Relaxed structures: Fm-3m PbSe(110) on Fddd Ag2SeO4(011)

2 cells of PbSe(110) on 1 of Ag2SeO4(011), with [001] along [100]; the film is strained by −3.0% and −4.6% in the plane and +4.0% along its normal. The learned potential PET-MAD placed the film on the substrate, for up to three pairs of terminations. DFT then relaxed up to 6 Å on each side of the interface, with the rest of the substrate held and the rest of the film rigid, and the same atoms of each slab alone.

The interface (24 Ag, 48 O, 22 Pb and 34 Se atoms), relaxed in r2SCAN+rVV10:
128
Lattice="5.9573 0 0 0 8.2914 0 0 0 60.48" pbc="T T F"
O 0.469 3.708 6.688
O 0.989 7.856 6.687
Ag 2.938 0.35 7.198
Ag 4.484 4.503 7.204
O 2.476 5.207 7.75
O 4.939 1.056 7.76
Se 1.495 3.872 7.961
Se 5.93 8.019 7.968
O 2.473 2.545 8.116
O 4.957 6.689 8.135
O 0.647 4.029 9.388
O 0.832 8.184 9.389
Ag 4.545 2.665 9.486
Ag 2.879 6.81 9.486
Ag 1.508 1.816 10.548
Ag 5.94 5.958 10.55
O 3.529 0.468 10.696
O 3.917 4.615 10.695
O 5.404 1.95 11.885
O 2.043 6.096 11.885
Se 4.468 0.583 12.06
Se 2.979 4.729 12.06
O 2.043 3.361 12.235
O 5.404 7.507 12.235
O 3.532 0.706 13.433
O 3.914 4.852 13.433
Ag 0 3.542 13.536
Ag 1.489 7.688 13.536
Ag 2.979 2.66 14.633
Ag 4.468 6.806 14.633
O 0.936 1.351 14.736
O 0.554 5.497 14.736
O 5.022 2.841 15.934
O 2.425 6.987 15.934
Se 0 1.474 16.109
Se 1.489 5.619 16.109
O 5.022 0.106 16.284
O 2.425 4.252 16.284
O 0.936 1.597 17.482
O 0.554 5.742 17.482
Ag 2.979 0.287 17.584
Ag 4.468 4.433 17.584
Ag 1.489 3.551 18.682
Ag 0 7.697 18.682
O 3.532 2.241 18.785
O 3.914 6.387 18.785
O 5.404 3.732 19.983
O 2.043 7.878 19.983
Se 4.468 2.364 20.158
Se 2.979 6.51 20.158
O 5.404 0.997 20.333
O 2.043 5.143 20.333
O 3.532 2.487 21.531
O 3.914 6.633 21.531
Ag 1.489 1.178 21.633
Ag 0 5.324 21.633
Ag 4.468 0.296 22.731
Ag 2.979 4.441 22.731
O 0.936 3.132 22.833
O 0.554 7.278 22.833
O 2.425 0.477 24.032
O 5.022 4.623 24.032
Se 0 3.255 24.207
Se 1.489 7.401 24.207
O 5.022 1.888 24.382
O 2.425 6.033 24.382
Ag 2.997 2.119 25.639
O 0.931 3.387 25.569
Ag 4.45 6.265 25.639
O 0.558 7.533 25.569
Ag 0.247 1.2 26.86
O 3.35 4.125 26.865
Ag 1.247 5.345 26.859
O 4.102 8.271 26.866
O 5.175 5.612 28.15
Se 3.124 0.048 28.194
O 2.278 1.468 28.15
Se 4.327 4.194 28.194
O 5.36 2.904 28.265
O 2.089 7.052 28.263
O 4.03 0.021 29.601
O 3.42 4.168 29.6
Ag 1.063 3.877 29.729
Ag 0.43 8.022 29.728
Pb 3.754 1.995 31.303
Pb 3.702 6.141 31.303
Se 0.764 1.794 31.373
Se 0.736 5.941 31.373
Se 3.72 4.045 33.511
Se 3.734 8.191 33.511
Pb 0.737 3.938 33.569
Pb 0.76 8.084 33.57
Se 0.748 1.868 35.83
Pb 3.725 1.919 35.824
Se 0.75 6.013 35.829
Pb 3.73 6.065 35.824
Pb 0.751 3.977 38.065
Se 3.729 3.977 38.065
Pb 0.751 8.122 38.065
Se 3.729 8.122 38.065
Se 0.751 1.904 40.326
Pb 3.729 1.904 40.326
Se 0.751 6.05 40.326
Pb 3.729 6.05 40.326
Pb 0.751 3.977 42.586
Se 3.729 3.977 42.586
Pb 0.751 8.122 42.586
Se 3.729 8.122 42.586
Se 0.751 1.904 44.846
Pb 3.729 1.904 44.846
Se 0.751 6.05 44.846
Pb 3.729 6.05 44.846
Pb 0.751 3.977 47.106
Se 3.729 3.977 47.106
Pb 0.751 8.122 47.106
Se 3.729 8.122 47.106
Se 0.755 1.904 49.257
Pb 3.731 1.906 49.259
Se 0.755 6.049 49.257
Pb 3.731 6.052 49.259
Se 3.727 3.981 51.748
Se 3.727 8.127 51.748
Pb 0.749 3.979 51.767
Pb 0.749 8.125 51.767
Pb 3.731 1.911 53.746
Pb 3.731 6.056 53.746
Se 0.746 1.908 53.778
Se 0.746 6.053 53.778

The strained slab of Fm-3m PbSe(110) alone (22 Pb and 22 Se atoms), relaxed in r2SCAN+rVV10:
44
Lattice="5.9573 0 0 0 8.2914 0 0 0 35.84" pbc="T T F"
Se 0.751 1.9 6.708
Se 0.737 6.045 6.706
Pb 3.765 1.9 6.802
Pb 3.678 6.045 6.8
Pb 0.748 3.975 8.742
Pb 0.746 8.117 8.741
Se 3.727 3.973 8.801
Se 3.725 8.118 8.801
Se 0.746 1.901 11.216
Se 0.75 6.047 11.218
Pb 3.732 1.901 11.259
Pb 3.72 6.046 11.259
Pb 0.748 3.974 13.398
Se 3.726 3.974 13.398
Pb 0.748 8.119 13.398
Se 3.726 8.119 13.398
Se 0.748 1.901 15.658
Pb 3.726 1.901 15.658
Se 0.748 6.046 15.658
Pb 3.726 6.046 15.658
Pb 0.748 3.974 17.918
Se 3.726 3.974 17.918
Pb 0.748 8.119 17.918
Se 3.726 8.119 17.918
Se 0.748 1.901 20.178
Pb 3.726 1.901 20.178
Se 0.748 6.046 20.178
Pb 3.726 6.046 20.178
Pb 0.748 3.974 22.439
Se 3.726 3.974 22.439
Pb 0.748 8.119 22.439
Se 3.726 8.119 22.439
Se 0.752 1.901 24.589
Pb 3.728 1.903 24.591
Se 0.752 6.046 24.589
Pb 3.728 6.049 24.591
Pb 0.746 3.976 27.099
Se 3.724 3.978 27.081
Pb 0.746 8.122 27.099
Se 3.724 8.124 27.081
Se 0.742 1.905 29.11
Pb 3.728 1.908 29.078
Se 0.742 6.051 29.11
Pb 3.728 6.053 29.078
